Relaxed crystal structures

HfMn (Pm-3m), relaxed in PBE:
{"group": "Pm-3m", "cell": {"a": 3.173}, "sites": [["Hf", "1a", 0, 0, 0], ["Mn", "1b", 0.5, 0.5, 0.5]]}

ScFe (Pm-3m), relaxed in PBE:
{"group": "Pm-3m", "cell": {"a": 3.142}, "sites": [["Sc", "1a", 0, 0, 0], ["Fe", "1b", 0.5, 0.5, 0.5]]}

FeBe (Pm-3m), relaxed in PBE:
{"group": "Pm-3m", "cell": {"a": 2.639}, "sites": [["Be", "1a", 0, 0, 0], ["Fe", "1b", 0.5, 0.5, 0.5]]}

CoZn (Pm-3m), relaxed in PBE:
{"group": "Pm-3m", "cell": {"a": 2.878}, "sites": [["Zn", "1a", 0, 0, 0], ["Co", "1b", 0.5, 0.5, 0.5]]}
